Relaxed structures: R-3m Bi3Se4(0001) on Fm-3m PbF2(111)

1 cell of Bi3Se4(0001) on 1 of PbF2(111), with [11-20] along [10-1]; the film is strained by −3.7% and −3.7% in the plane and +5.9% along its normal. The learned potential PET-MAD placed the film on the substrate, for up to three pairs of terminations. DFT then relaxed up to 6 Å on each side of the interface, with the rest of the substrate held and the rest of the film rigid, and the same atoms of each slab alone.

The interface (Bi3F12Pb6Se4), relaxed in r2SCAN+rVV10:
25
Lattice="4.1675 0 0 -2.0838 3.6092 0 0 0 44.8" pbc="T T F"
F -0.001 0.006 6.701
Pb 2.077 1.208 7.364
F -0.001 2.412 8.29
F 2.085 1.206 9.825
Pb -0.003 2.409 10.751
F 0 0 11.621
F 0 2.406 13.322
Pb 0 0 14.173
F 2.084 1.203 15.024
F 0 0 16.725
Pb 2.084 1.203 17.576
F 0 2.406 18.427
F 2.084 1.203 20.128
Pb 0.002 2.405 20.983
F -2.081 3.608 21.906
F 0.008 2.402 23.445
Pb -2.078 3.606 24.346
F 2.092 1.198 25.003
Se -0.011 2.413 27.37
Bi 4.092 0.044 28.862
Se 2.064 1.215 30.917
Bi -0.07 2.446 32.652
Se 4.097 0.042 34.388
Bi 2.015 1.247 36.469
Se -0.073 2.451 37.975

The strained slab of R-3m Bi3Se4(0001) alone (Bi3Se4), relaxed in r2SCAN+rVV10:
7
Lattice="4.1675 0 0 -2.0838 3.6092 0 0 0 24" pbc="T T F"
Se -0.019 2.419 6.716
Bi 4.118 0.03 8.202
Se 2.068 1.21 10.257
Bi -0.036 2.421 11.997
Se 4.131 0.018 13.733
Bi 2.048 1.223 15.814
Se -0.039 2.427 17.32
